Relaxed structures: Pm-3m RuAl(110) on Pnma Cr3C(010)

9 cells of RuAl(110) on 5 of Cr3C(010), with [1-11] along [100]; the film is strained by +2.1% and +0.5% in the plane and −0.8% along its normal. The learned potential PET-MAD placed the film on the substrate, for up to three pairs of terminations. DFT then relaxed up to 6 Å on each side of the interface, with the rest of the substrate held and the rest of the film rigid, and the same atoms of each slab alone.

The interface (54 Al, 40 C, 120 Cr and 54 Ru atoms), relaxed in r2SCAN+rVV10:
268
Lattice="0 5.187 0 -22.3495 0 0 0 0 38.4" pbc="T T F"
Cr -19.468 2.507 7.243
Cr -14.998 2.507 7.243
Cr -10.528 2.507 7.243
Cr -6.059 2.507 7.243
Cr -1.589 2.507 7.243
Cr -18.529 5.1 7.239
Cr -14.059 5.1 7.239
Cr -9.589 5.1 7.239
Cr -5.119 5.1 7.239
Cr -0.649 5.1 7.239
C -20.305 0.693 7.268
C -15.835 0.693 7.268
C -11.365 0.693 7.268
C -6.895 0.693 7.268
C -2.425 0.693 7.268
C -22.163 3.287 7.267
C -17.693 3.287 7.267
C -13.223 3.287 7.267
C -8.753 3.287 7.267
C -4.283 3.287 7.267
Cr -21.665 1.655 8.257
Cr -17.195 1.655 8.257
Cr -12.725 1.655 8.257
Cr -8.255 1.655 8.257
Cr -3.785 1.655 8.257
Cr -20.802 4.248 8.256
Cr -16.332 4.248 8.256
Cr -11.862 4.248 8.256
Cr -7.392 4.248 8.256
Cr -2.923 4.248 8.256
Cr -19.402 0.909 9.135
Cr -14.932 0.909 9.135
Cr -10.462 0.909 9.135
Cr -5.992 0.909 9.135
Cr -1.522 0.909 9.135
Cr -18.59 3.505 9.138
Cr -14.12 3.505 9.138
Cr -9.65 3.505 9.138
Cr -5.18 3.505 9.138
Cr -0.711 3.505 9.138
Cr -21.641 0.158 10.335
Cr -17.171 0.158 10.335
Cr -12.701 0.158 10.335
Cr -8.232 0.158 10.335
Cr -3.762 0.158 10.335
Cr -20.822 2.753 10.334
Cr -16.352 2.753 10.334
Cr -11.882 2.753 10.334
Cr -7.412 2.753 10.334
Cr -2.942 2.753 10.334
C -18.17 1.926 10.371
C -13.7 1.926 10.371
C -9.23 1.926 10.371
C -4.761 1.926 10.371
C -0.291 1.926 10.371
C -19.82 4.521 10.374
C -15.35 4.521 10.374
C -10.88 4.521 10.374
C -6.411 4.521 10.374
C -1.941 4.521 10.374
Cr -19.4 0.904 11.641
Cr -14.93 0.904 11.641
Cr -10.46 0.904 11.641
Cr -5.991 0.904 11.641
Cr -1.521 0.904 11.641
Cr -18.594 3.497 11.641
Cr -14.124 3.497 11.641
Cr -9.654 3.497 11.641
Cr -5.184 3.497 11.641
Cr -0.714 3.497 11.641
Cr -21.635 1.69 12.367
Cr -17.165 1.69 12.367
Cr -12.696 1.69 12.367
Cr -8.226 1.69 12.367
Cr -3.756 1.69 12.367
Cr -20.829 4.283 12.367
Cr -16.359 4.283 12.367
Cr -11.889 4.283 12.367
Cr -7.419 4.283 12.367
Cr -2.949 4.283 12.367
C -20.432 0.654 13.644
C -15.963 0.654 13.644
C -11.493 0.654 13.644
C -7.023 0.654 13.644
C -2.553 0.654 13.644
Cr -19.425 2.464 13.644
Cr -14.956 2.464 13.644
Cr -10.486 2.464 13.644
Cr -6.016 2.464 13.644
Cr -1.546 2.464 13.644
C -22.032 3.247 13.644
C -17.562 3.247 13.644
C -13.092 3.247 13.644
C -8.622 3.247 13.644
C -4.152 3.247 13.644
Cr -18.569 5.058 13.644
Cr -14.099 5.058 13.644
Cr -9.629 5.058 13.644
Cr -5.159 5.058 13.644
Cr -0.689 5.058 13.644
Cr -21.646 1.672 14.899
Cr -17.18 1.703 14.892
Cr -12.702 1.689 14.912
Cr -8.24 1.667 14.899
Cr -3.754 1.7 14.903
Cr -20.816 4.267 14.897
Cr -16.341 4.285 14.895
Cr -11.89 4.27 14.915
Cr -7.406 4.263 14.891
Cr -2.929 4.278 14.903
Cr -5.163 3.517 15.635
Cr -19.412 0.945 15.694
Cr -14.932 0.935 15.664
Cr -10.49 0.9 15.653
Cr -5.994 0.918 15.689
Cr -1.518 0.913 15.688
Cr -18.603 3.536 15.67
Cr -14.115 3.53 15.723
Cr -9.665 3.495 15.679
Cr -0.707 3.513 15.684
Cr -21.657 0.149 16.897
Cr -12.737 0.124 16.931
Cr -8.271 0.096 16.921
Cr -17.208 0.239 16.884
Cr -3.723 0.189 16.892
C -9.261 1.923 16.878
C -4.728 1.944 16.878
C -13.735 1.969 16.921
C -0.358 1.955 16.935
Cr -20.827 2.749 16.912
Cr -7.418 2.717 16.874
Cr -16.366 2.83 16.865
C -10.861 4.499 16.924
C -6.404 4.53 16.892
C -19.787 4.574 16.933
C -15.33 4.575 16.936
C -18.236 2.018 16.956
Cr -11.898 2.73 16.999
Cr -2.845 2.74 16.951
C -1.843 4.57 17.008
Cr -10.529 0.936 18.115
Cr -5.083 3.533 18.074
Cr -14.958 0.982 18.158
Cr -6.017 0.965 18.243
Cr -18.625 3.559 18.232
Cr -19.358 0.934 18.304
Cr -1.459 0.929 18.325
Cr -9.602 3.464 18.271
Cr -0.717 3.475 18.288
Cr -14.269 3.499 18.381
Cr -8.34 1.271 18.764
Cr -21.595 1.378 18.781
Cr -16.992 1.955 18.849
Cr -7.172 3.874 18.846
Cr -20.852 4.052 18.799
Cr -3.156 4.517 18.798
Cr -16.59 4.586 18.809
Cr -12.823 1.563 18.866
Cr -3.878 1.725 18.91
Cr -11.841 4.294 18.896
Ru -10.381 1.215 20.506
Ru -0.488 4.706 20.517
Ru -20.149 2.775 20.598
Ru -5.268 2.871 20.64
Al -5.271 0.233 20.739
Ru -17.692 1.023 20.722
Ru -15.183 4.552 20.683
Ru -7.88 4.861 20.738
Ru -2.797 1.075 20.813
Al -15.124 1.972 20.764
Ru -12.749 2.982 20.751
Al -20.22 0.227 20.855
Al -0.434 2.135 20.854
Al -17.758 3.638 20.899
Al -10.255 3.805 20.903
Al -12.789 0.317 21.034
Al -7.784 2.246 20.952
Al -2.82 3.634 21.035
Ru -21.465 1.149 22.83
Ru -6.541 1.176 22.828
Ru -16.469 2.813 22.841
Al -21.454 3.743 22.819
Al -16.468 0.217 22.896
Al -1.552 0.259 22.948
Al -9.082 0.391 22.93
Ru -14.033 1.174 22.929
Al -18.983 1.99 22.903
Al -11.513 2.043 22.905
Al -4.092 2.028 22.922
Ru -1.561 2.869 22.933
Ru -9.048 2.97 22.894
Al -14.018 3.761 22.941
Al -6.544 3.78 22.899
Ru -18.987 4.573 22.863
Ru -11.505 4.641 22.924
Ru -4.103 4.622 22.887
Al -20.228 0.289 24.963
Al -12.764 0.3 24.996
Al -5.323 0.311 24.979
Ru -17.742 1.117 24.964
Ru -10.277 1.203 24.991
Ru -2.831 1.157 24.979
Al -15.274 2.017 25.001
Al -7.778 2.04 24.967
Al -0.324 1.989 24.992
Ru -20.223 2.88 24.963
Ru -12.769 2.889 24.984
Ru -5.317 2.9 24.982
Al -17.728 3.709 24.96
Al -10.279 3.788 25.009
Al -2.843 3.759 24.989
Ru -15.259 4.603 24.991
Ru -7.795 4.643 24.97
Ru -0.334 4.588 24.979
Al -16.49 0.295 27.057
Al -9.04 0.295 27.057
Al -1.59 0.295 27.057
Ru -21.456 1.16 27.075
Ru -14.006 1.16 27.075
Ru -6.556 1.16 27.075
Al -18.973 2.024 27.057
Al -11.523 2.024 27.057
Al -4.074 2.024 27.057
Ru -16.489 2.889 27.075
Ru -9.039 2.889 27.075
Ru -1.589 2.889 27.075
Al -21.456 3.753 27.057
Al -14.007 3.753 27.057
Al -6.557 3.753 27.057
Ru -18.972 4.618 27.075
Ru -11.523 4.618 27.075
Ru -4.073 4.618 27.075
Ru -17.732 1.157 29.122
Ru -10.282 1.157 29.122
Ru -2.833 1.157 29.122
Ru -20.216 2.886 29.122
Ru -12.766 2.886 29.122
Ru -5.316 2.886 29.122
Ru -15.249 4.615 29.122
Ru -7.799 4.615 29.122
Ru -0.349 4.615 29.122
Al -20.216 0.293 29.159
Al -12.767 0.293 29.159
Al -5.317 0.293 29.159
Al -15.25 2.022 29.159
Al -7.8 2.022 29.159
Al -0.35 2.022 29.159
Al -17.733 3.751 29.159
Al -10.283 3.751 29.159
Al -2.833 3.751 29.159
Al -16.491 0.292 31.171
Al -9.041 0.292 31.171
Al -1.591 0.292 31.171
Ru -21.456 1.156 31.203
Ru -14.006 1.156 31.203
Ru -6.557 1.156 31.203
Al -18.974 2.021 31.171
Al -11.524 2.021 31.171
Al -4.074 2.021 31.171
Ru -16.49 2.885 31.203
Ru -9.04 2.885 31.203
Ru -1.59 2.885 31.203
Al -21.457 3.75 31.171
Al -14.008 3.75 31.171
Al -6.558 3.75 31.171
Ru -18.973 4.614 31.203
Ru -11.523 4.614 31.203
Ru -4.073 4.614 31.203

The strained slab of Pm-3m RuAl(110) alone (54 Al and 54 Ru atoms), relaxed in r2SCAN+rVV10:
108
Lattice="0 5.187 0 -22.3495 0 0 0 0 24" pbc="T T F"
Al -20.223 0.32 6.834
Al -12.773 0.321 6.833
Al -5.324 0.321 6.833
Ru -17.741 1.186 6.804
Ru -10.29 1.185 6.804
Ru -2.84 1.186 6.804
Al -15.257 2.049 6.833
Al -0.357 2.05 6.833
Al -7.807 2.05 6.833
Ru -20.222 2.913 6.804
Ru -12.774 2.914 6.804
Ru -5.323 2.914 6.804
Al -17.739 3.781 6.833
Al -10.29 3.778 6.833
Al -2.84 3.78 6.833
Ru -15.256 4.642 6.803
Ru -7.807 4.644 6.804
Ru -0.357 4.643 6.804
Al -16.499 0.32 8.863
Al -9.049 0.32 8.864
Al -1.6 0.32 8.863
Ru -21.465 1.184 8.895
Ru -14.016 1.184 8.895
Ru -6.566 1.184 8.895
Al -18.982 2.049 8.864
Al -11.532 2.049 8.863
Al -4.082 2.049 8.863
Ru -16.499 2.913 8.895
Ru -9.049 2.913 8.895
Ru -1.599 2.914 8.895
Al -21.465 3.778 8.863
Al -14.016 3.778 8.863
Al -6.566 3.778 8.863
Ru -18.982 4.643 8.895
Ru -11.532 4.642 8.895
Ru -4.083 4.642 8.895
Ru -17.74 1.185 10.949
Ru -10.29 1.185 10.949
Ru -2.84 1.185 10.949
Ru -20.223 2.914 10.949
Ru -12.773 2.914 10.949
Ru -5.324 2.914 10.949
Ru -15.257 4.643 10.949
Ru -7.807 4.643 10.949
Ru -0.357 4.643 10.948
Al -20.223 0.321 10.963
Al -12.773 0.321 10.963
Al -5.324 0.321 10.963
Al -15.257 2.05 10.963
Al -7.807 2.05 10.963
Al -0.357 2.05 10.963
Al -17.74 3.779 10.963
Al -10.29 3.779 10.963
Al -2.84 3.779 10.963
Al -16.498 0.321 13.031
Al -9.048 0.321 13.031
Al -1.599 0.321 13.031
Ru -21.464 1.186 13.049
Ru -14.014 1.186 13.049
Ru -6.564 1.186 13.049
Al -18.982 2.05 13.031
Al -11.532 2.05 13.031
Al -4.082 2.05 13.031
Ru -16.497 2.915 13.049
Ru -9.048 2.915 13.049
Ru -1.598 2.915 13.049
Al -21.465 3.779 13.031
Al -14.015 3.779 13.031
Al -6.565 3.779 13.031
Ru -18.981 4.644 13.049
Ru -11.531 4.644 13.049
Ru -4.081 4.644 13.049
Al -20.225 0.319 15.133
Al -12.775 0.319 15.133
Al -5.325 0.319 15.133
Ru -17.741 1.183 15.095
Ru -10.291 1.183 15.095
Ru -2.841 1.183 15.095
Al -15.258 2.048 15.133
Al -7.808 2.048 15.133
Al -0.358 2.048 15.133
Ru -20.224 2.912 15.095
Ru -12.774 2.912 15.095
Ru -5.324 2.912 15.095
Al -17.741 3.777 15.133
Al -10.291 3.777 15.133
Al -2.842 3.777 15.133
Ru -15.257 4.641 15.095
Ru -7.808 4.641 15.095
Ru -0.358 4.641 15.095
Al -16.499 0.319 17.145
Al -9.049 0.319 17.145
Al -1.6 0.319 17.145
Al -18.982 2.048 17.145
Al -11.533 2.048 17.145
Al -4.083 2.048 17.145
Al -21.466 3.777 17.145
Al -14.016 3.777 17.145
Al -6.566 3.777 17.145
Ru -21.465 1.182 17.177
Ru -14.015 1.182 17.177
Ru -6.565 1.182 17.177
Ru -16.498 2.911 17.177
Ru -9.048 2.911 17.177
Ru -1.598 2.911 17.177
Ru -18.981 4.64 17.177
Ru -11.531 4.64 17.177
Ru -4.082 4.64 17.177

The interface (54 Al, 40 C, 120 Cr and 54 Ru atoms), relaxed in r2SCAN+rVV10:
268
Lattice="0 5.187 0 -22.3495 0 0 0 0 38.4" pbc="T T F"
Cr -21.743 1.56 7.087
Cr -17.273 1.56 7.087
Cr -12.803 1.56 7.087
Cr -8.333 1.56 7.087
Cr -3.863 1.56 7.087
Cr -20.723 4.159 7.085
Cr -16.253 4.159 7.085
Cr -11.783 4.159 7.085
Cr -7.313 4.159 7.085
Cr -2.843 4.159 7.085
Cr -19.421 2.429 7.99
Cr -14.951 2.429 7.99
Cr -10.481 2.429 7.99
Cr -6.011 2.429 7.99
Cr -1.541 2.429 7.99
Cr -18.576 5.018 7.99
Cr -14.106 5.018 7.99
Cr -9.636 5.018 7.99
Cr -5.166 5.018 7.99
Cr -0.696 5.018 7.99
C -20.343 0.665 8.101
C -15.874 0.665 8.101
C -11.404 0.665 8.101
C -6.934 0.665 8.101
C -2.464 0.665 8.101
C -22.117 3.258 8.098
C -17.648 3.258 8.098
C -13.178 3.258 8.098
C -8.708 3.258 8.098
C -4.238 3.258 8.098
Cr -21.675 1.634 9.303
Cr -17.205 1.634 9.303
Cr -12.735 1.634 9.303
Cr -8.265 1.634 9.303
Cr -3.795 1.634 9.303
Cr -20.795 4.229 9.307
Cr -16.325 4.229 9.307
Cr -11.855 4.229 9.307
Cr -7.385 4.229 9.307
Cr -2.915 4.229 9.307
Cr -19.442 0.919 10.072
Cr -14.973 0.919 10.072
Cr -10.503 0.919 10.072
Cr -6.033 0.919 10.072
Cr -1.563 0.919 10.072
Cr -18.551 3.512 10.072
Cr -14.081 3.512 10.072
Cr -9.611 3.512 10.072
Cr -5.141 3.512 10.072
Cr -0.671 3.512 10.072
C -18.198 1.942 11.332
C -13.728 1.942 11.332
C -9.258 1.942 11.332
C -4.789 1.942 11.332
C -0.319 1.942 11.332
C -19.793 4.535 11.334
C -15.323 4.535 11.334
C -10.853 4.535 11.334
C -6.383 4.535 11.334
C -1.913 4.535 11.334
Cr -21.661 0.158 11.356
Cr -17.191 0.158 11.356
Cr -12.721 0.158 11.356
Cr -8.252 0.158 11.356
Cr -3.782 0.158 11.356
Cr -20.804 2.751 11.357
Cr -16.334 2.751 11.357
Cr -11.864 2.751 11.357
Cr -7.394 2.751 11.357
Cr -2.924 2.751 11.357
Cr -19.4 0.904 12.621
Cr -14.93 0.904 12.621
Cr -10.46 0.904 12.621
Cr -5.991 0.904 12.621
Cr -1.521 0.904 12.621
Cr -18.594 3.497 12.621
Cr -14.124 3.497 12.621
Cr -9.654 3.497 12.621
Cr -5.184 3.497 12.621
Cr -0.714 3.497 12.621
Cr -21.635 1.69 13.347
Cr -17.165 1.69 13.347
Cr -12.696 1.69 13.347
Cr -8.226 1.69 13.347
Cr -3.756 1.69 13.347
Cr -20.829 4.283 13.347
Cr -16.359 4.283 13.347
Cr -11.889 4.283 13.347
Cr -7.419 4.283 13.347
Cr -2.949 4.283 13.347
C -7.038 0.642 14.631
C -2.547 0.649 14.618
C -20.446 0.65 14.607
C -15.963 0.661 14.604
C -11.496 0.661 14.606
Cr -6.014 2.446 14.644
Cr -19.421 2.457 14.602
Cr -14.963 2.476 14.628
Cr -10.492 2.473 14.609
Cr -1.55 2.472 14.627
C -22.033 3.243 14.602
C -13.095 3.248 14.614
C -8.621 3.243 14.616
C -4.135 3.24 14.63
C -17.55 3.252 14.609
Cr -5.165 5.04 14.643
Cr -18.575 5.053 14.618
Cr -14.092 5.066 14.614
Cr -9.618 5.075 14.623
Cr -0.673 5.062 14.611
Cr -21.602 1.707 15.926
Cr -17.173 1.685 15.898
Cr -12.708 1.695 15.916
Cr -8.213 1.686 15.945
Cr -3.749 1.672 15.909
Cr -20.834 4.269 15.905
Cr -16.356 4.3 15.902
Cr -11.918 4.299 15.909
Cr -7.429 4.255 15.922
Cr -2.936 4.281 15.929
Cr -19.448 0.917 16.583
Cr -14.925 0.939 16.574
Cr -10.536 0.969 16.588
Cr -1.501 0.961 16.591
Cr -18.576 3.507 16.571
Cr -5.144 3.476 16.631
Cr -0.646 3.546 16.601
Cr -14.07 3.567 16.633
Cr -9.649 3.557 16.596
Cr -6.03 0.866 16.658
C -9.289 1.97 17.737
C -19.815 4.467 17.743
C -10.947 4.571 17.739
C -4.665 1.823 17.765
C -18.262 1.933 17.77
C -13.66 1.925 17.791
C -0.215 2.006 17.793
C -6.553 4.358 17.795
C -1.923 4.519 17.771
C -15.395 4.569 17.781
Cr -21.566 0.248 18.025
Cr -8.251 0.199 18.021
Cr -17.164 0.277 18.014
Cr -16.453 2.859 17.988
Cr -3.645 0.179 18.072
Cr -2.954 2.779 18.114
Cr -11.905 2.85 18.082
Cr -12.633 0.248 18.232
Cr -20.788 2.792 18.23
Cr -7.59 2.731 18.334
Cr -19.427 0.644 19.042
Cr -5.812 0.566 18.983
Cr -10.326 0.826 18.997
Cr -1.468 0.988 18.95
Cr -15.133 1.11 18.967
Cr -5.246 3.296 18.975
Cr -14.078 3.538 18.954
Cr -0.68 3.65 19.042
Cr -18.382 3.52 19.085
Cr -9.819 3.504 19.072
Ru -21.649 0.817 20.671
Ru -16.652 2.522 20.738
Ru -11.825 4.341 20.706
Ru -4.268 4.282 20.811
Ru -14.157 0.702 20.918
Ru -6.848 1.117 20.899
Al -4.165 1.664 20.935
Al -11.782 1.794 20.897
Ru -1.764 2.574 20.862
Al -16.689 5.103 20.884
Ru -9.172 2.502 20.964
Al -6.808 3.671 21.02
Ru -19.203 4.435 21.043
Al -21.578 3.433 21.112
Al -9.239 5.111 21.077
Al -19.197 1.876 21.175
Al -1.787 5.122 21.171
Al -14.233 3.319 21.298
Al -5.512 0.025 23.023
Ru -17.906 0.821 23.021
Ru -10.503 0.884 23.013
Al -0.532 1.703 23.033
Ru -5.493 2.611 22.986
Al -10.487 3.486 23.026
Al -20.48 0.052 23.119
Ru -3.042 0.88 23.08
Al -15.458 1.694 23.078
Ru -12.911 2.52 23.096
Ru -20.425 2.615 23.122
Al -17.892 3.403 23.096
Al -3.035 3.463 23.076
Ru -15.491 4.31 23.069
Ru -0.534 4.3 23.09
Ru -7.984 4.355 23.065
Al -12.915 5.111 23.09
Al -7.986 1.752 23.186
Al -9.251 0.029 25.143
Ru -14.198 0.838 25.142
Al -4.283 1.76 25.149
Ru -1.785 2.583 25.144
Al -6.727 3.448 25.141
Ru -19.172 4.315 25.145
Ru -4.274 4.343 25.14
Ru -21.663 0.882 25.168
Ru -6.733 0.857 25.161
Al -19.142 1.708 25.159
Al -11.693 1.697 25.176
Ru -16.677 2.577 25.161
Ru -9.238 2.625 25.158
Al -14.206 3.439 25.153
Al -21.664 3.473 25.196
Ru -11.71 4.296 25.155
Al -16.696 5.177 25.168
Al -1.788 5.178 25.164
Ru -17.925 0.861 27.25
Ru -10.475 0.861 27.25
Ru -3.026 0.861 27.25
Al -15.443 1.725 27.233
Al -7.993 1.725 27.233
Al -0.543 1.725 27.233
Ru -20.408 2.59 27.25
Ru -12.959 2.59 27.25
Ru -5.509 2.59 27.25
Al -17.926 3.454 27.233
Al -10.476 3.454 27.233
Al -3.026 3.454 27.233
Ru -15.442 4.319 27.25
Ru -7.992 4.319 27.25
Ru -0.542 4.319 27.25
Al -20.409 5.183 27.233
Al -12.959 5.183 27.233
Al -5.51 5.183 27.233
Ru -21.652 0.858 29.297
Ru -14.202 0.858 29.297
Ru -6.752 0.858 29.297
Al -19.169 1.723 29.334
Al -11.719 1.723 29.334
Al -4.269 1.723 29.334
Ru -16.685 2.586 29.297
Ru -9.235 2.586 29.297
Ru -1.785 2.586 29.297
Al -21.652 3.452 29.334
Al -14.203 3.452 29.334
Al -6.753 3.452 29.334
Ru -19.168 4.315 29.297
Ru -11.719 4.315 29.297
Ru -4.269 4.315 29.297
Al -16.686 5.181 29.334
Al -9.236 5.181 29.334
Al -1.786 5.181 29.334
Al -15.444 1.722 31.346
Al -7.994 1.722 31.346
Al -0.544 1.722 31.346
Al -17.927 3.451 31.346
Al -10.477 3.451 31.346
Al -3.027 3.451 31.346
Al -20.41 5.18 31.346
Al -12.96 5.18 31.346
Al -5.511 5.18 31.346
Ru -17.926 0.857 31.378
Ru -10.476 0.857 31.378
Ru -3.026 0.857 31.378
Ru -20.409 2.586 31.378
Ru -12.959 2.586 31.378
Ru -5.509 2.586 31.378
Ru -15.443 4.315 31.378
Ru -7.993 4.315 31.378
Ru -0.543 4.315 31.378

The interface (54 Al, 40 C, 120 Cr and 54 Ru atoms), relaxed in r2SCAN+rVV10:
268
Lattice="0 5.187 0 -22.3495 0 0 0 0 38.4" pbc="T T F"
Cr -19.127 0.698 7.196
Cr -14.657 0.698 7.196
Cr -10.187 0.698 7.196
Cr -5.717 0.698 7.196
Cr -1.247 0.698 7.196
Cr -18.84 3.299 7.204
Cr -14.37 3.299 7.204
Cr -9.9 3.299 7.204
Cr -5.431 3.299 7.204
Cr -0.961 3.299 7.204
Cr -21.562 1.71 7.742
Cr -17.093 1.71 7.742
Cr -12.623 1.71 7.742
Cr -8.153 1.71 7.742
Cr -3.683 1.71 7.742
Cr -20.894 4.321 7.739
Cr -16.424 4.321 7.739
Cr -11.954 4.321 7.739
Cr -7.484 4.321 7.739
Cr -3.014 4.321 7.739
C -20.462 0.623 9.047
C -15.992 0.623 9.047
C -11.522 0.623 9.047
C -7.052 0.623 9.047
C -2.582 0.623 9.047
Cr -19.431 2.415 8.996
Cr -14.961 2.415 8.996
Cr -10.491 2.415 8.996
Cr -6.021 2.415 8.996
Cr -1.551 2.415 8.996
C -21.992 3.216 9.037
C -17.522 3.216 9.037
C -13.053 3.216 9.037
C -8.583 3.216 9.037
C -4.113 3.216 9.037
Cr -18.563 5.006 9.001
Cr -14.093 5.006 9.001
Cr -9.623 5.006 9.001
Cr -5.154 5.006 9.001
Cr -0.684 5.006 9.001
Cr -21.688 1.644 10.273
Cr -17.218 1.644 10.273
Cr -12.748 1.644 10.273
Cr -8.278 1.644 10.273
Cr -3.808 1.644 10.273
Cr -20.777 4.236 10.276
Cr -16.307 4.236 10.276
Cr -11.837 4.236 10.276
Cr -7.367 4.236 10.276
Cr -2.897 4.236 10.276
Cr -19.441 0.917 11.065
Cr -14.971 0.917 11.065
Cr -10.501 0.917 11.065
Cr -6.031 0.917 11.065
Cr -1.561 0.917 11.065
Cr -18.552 3.51 11.067
Cr -14.082 3.51 11.067
Cr -9.612 3.51 11.067
Cr -5.142 3.51 11.067
Cr -0.672 3.51 11.067
Cr -21.661 0.129 12.301
Cr -17.191 0.129 12.301
Cr -12.721 0.129 12.301
Cr -8.251 0.129 12.301
Cr -3.781 0.129 12.301
C -18.198 1.94 12.301
C -13.728 1.94 12.301
C -9.258 1.94 12.301
C -4.788 1.94 12.301
C -0.318 1.94 12.301
Cr -20.804 2.723 12.301
Cr -16.334 2.723 12.301
Cr -11.864 2.723 12.301
Cr -7.394 2.723 12.301
Cr -2.924 2.723 12.301
C -19.797 4.533 12.301
C -15.327 4.533 12.301
C -10.857 4.533 12.301
C -6.387 4.533 12.301
C -1.917 4.533 12.301
Cr -19.4 0.904 13.578
Cr -14.93 0.904 13.578
Cr -10.46 0.904 13.578
Cr -5.991 0.904 13.578
Cr -1.521 0.904 13.578
Cr -18.594 3.497 13.578
Cr -14.124 3.497 13.578
Cr -9.654 3.497 13.578
Cr -5.184 3.497 13.578
Cr -0.714 3.497 13.578
Cr -21.693 1.647 14.285
Cr -17.127 1.689 14.292
Cr -12.727 1.654 14.297
Cr -8.221 1.69 14.296
Cr -3.742 1.695 14.312
Cr -16.3 4.248 14.282
Cr -2.915 4.23 14.307
Cr -20.878 4.266 14.299
Cr -11.901 4.302 14.283
Cr -7.399 4.274 14.306
C -20.443 0.618 15.543
C -2.594 0.607 15.518
C -15.901 0.657 15.52
C -6.964 0.659 15.548
Cr -19.418 2.428 15.524
C -22.121 3.227 15.536
C -13.068 3.235 15.504
C -8.649 3.255 15.547
Cr -18.56 5.027 15.505
Cr -9.664 5.047 15.549
C -11.521 0.66 15.597
Cr -5.951 2.443 15.578
Cr -10.513 2.467 15.585
C -17.541 3.222 15.551
C -4.082 3.229 15.647
Cr -5.104 5.037 15.604
Cr -14.89 2.434 15.74
Cr -14.078 5.022 15.738
Cr -1.587 2.382 15.764
Cr -0.763 5.006 15.782
Cr -21.722 1.629 16.754
Cr -17.138 1.631 16.813
Cr -8.227 1.666 16.773
Cr -20.824 4.196 16.775
Cr -16.274 4.268 16.75
Cr -11.909 4.266 16.814
Cr -7.4 4.259 16.803
Cr -3.718 1.639 16.89
Cr -12.697 1.754 16.881
Cr -2.886 4.333 16.918
Cr -19.399 0.856 17.436
Cr -18.528 3.512 17.484
Cr -9.592 3.545 17.545
Cr -10.418 0.927 17.616
Cr -6.014 0.898 17.59
Cr -5.178 3.482 17.648
Cr -14.905 0.987 17.998
Cr -14.09 3.525 18.132
Cr -0.637 3.559 18.057
Cr -1.507 0.937 18.327
C -19.732 4.482 18.608
C -22.206 1.87 18.652
C -18.286 1.931 18.675
Cr -11.549 2.74 18.747
Cr -7.377 2.775 18.676
C -15.647 4.514 18.652
C -10.79 4.565 18.706
Cr -4.022 0.024 18.82
Cr -17.371 0.135 18.76
Cr -12.615 0.062 18.816
Cr -8.227 0.223 18.846
C -4.878 1.893 18.837
C -9.217 2.008 18.765
C -6.391 4.545 18.831
Cr -21.471 0.069 18.887
C -13.381 1.885 18.874
Cr -20.461 2.58 18.864
Cr -3.025 2.686 18.858
Cr -16.535 2.811 18.871
C -2.151 4.453 19.024
Ru -5.349 3.242 20.428
Ru -10.454 1.221 20.479
Ru -15.352 4.803 20.631
Al -0.453 2.281 20.749
Ru -12.924 3.121 20.724
Ru -0.622 4.857 20.653
Ru -2.879 1.394 20.85
Ru -17.876 1.556 20.751
Al -5.405 0.653 20.911
Al -8.01 2.043 20.945
Ru -20.394 3.399 20.896
Al -10.402 3.88 20.858
Ru -7.76 4.605 20.859
Al -20.267 0.757 21.018
Al -15.33 2.212 21.012
Al -2.997 4.01 21.034
Al -17.855 4.105 21.011
Al -12.942 0.529 21.131
Al -9.167 0.475 22.903
Al -16.598 0.568 22.939
Ru -6.67 1.375 22.898
Ru -21.616 1.514 22.9
Al -11.632 2.212 22.9
Al -4.209 2.309 22.93
Ru -9.176 3.068 22.878
Ru -1.703 3.127 22.933
Ru -11.61 4.794 22.923
Al -1.697 0.538 22.99
Ru -14.137 1.405 22.992
Al -19.087 2.37 22.985
Ru -16.601 3.173 22.962
Al -6.605 3.941 23.019
Al -14.132 3.995 22.973
Al -21.645 4.116 22.995
Ru -4.211 4.897 22.952
Ru -19.081 4.977 22.981
Al -12.862 0.518 25.044
Al -5.449 0.534 25.044
Al -20.355 0.606 25.036
Ru -17.843 1.444 25.039
Ru -10.396 1.386 25.004
Ru -2.96 1.422 25.028
Al -7.924 2.252 25.018
Al -0.47 2.305 25.048
Ru -12.871 3.117 25.023
Ru -5.425 3.118 25.045
Ru -20.339 3.191 25.029
Al -17.843 4.03 25.049
Al -10.387 3.975 25.034
Al -2.947 4.01 25.028
Ru -7.924 4.843 25.009
Ru -15.365 4.891 25.04
Al -15.371 2.303 25.062
Ru -0.473 4.904 25.054
Al -16.609 0.553 27.111
Al -9.159 0.553 27.111
Al -1.709 0.553 27.111
Ru -21.574 1.418 27.128
Ru -14.125 1.418 27.128
Ru -6.675 1.418 27.128
Al -19.092 2.282 27.111
Al -11.642 2.282 27.111
Al -4.192 2.282 27.111
Ru -16.608 3.147 27.128
Ru -9.158 3.147 27.128
Ru -1.708 3.147 27.128
Al -21.575 4.011 27.111
Al -14.125 4.011 27.111
Al -6.676 4.011 27.111
Ru -19.091 4.876 27.128
Ru -11.641 4.876 27.128
Ru -4.191 4.876 27.128
Al -20.335 0.551 29.212
Al -12.885 0.551 29.212
Al -5.435 0.551 29.212
Ru -17.851 1.415 29.175
Ru -10.401 1.415 29.175
Ru -2.951 1.415 29.175
Al -15.368 2.28 29.212
Al -7.919 2.28 29.212
Al -0.469 2.28 29.212
Ru -20.334 3.144 29.175
Ru -12.884 3.144 29.175
Ru -5.435 3.144 29.175
Al -17.852 4.009 29.212
Al -10.402 4.009 29.212
Al -2.952 4.009 29.212
Ru -15.368 4.873 29.175
Ru -7.918 4.873 29.175
Ru -0.468 4.873 29.175
Al -16.61 0.55 31.224
Al -9.16 0.55 31.224
Al -1.71 0.55 31.224
Al -19.093 2.279 31.224
Al -11.643 2.279 31.224
Al -4.193 2.279 31.224
Al -21.576 4.008 31.224
Al -14.126 4.008 31.224
Al -6.676 4.008 31.224
Ru -21.575 1.414 31.256
Ru -14.125 1.414 31.256
Ru -6.675 1.414 31.256
Ru -16.608 3.143 31.256
Ru -9.159 3.143 31.256
Ru -1.709 3.143 31.256
Ru -19.092 4.872 31.256
Ru -11.642 4.872 31.256
Ru -4.192 4.872 31.256
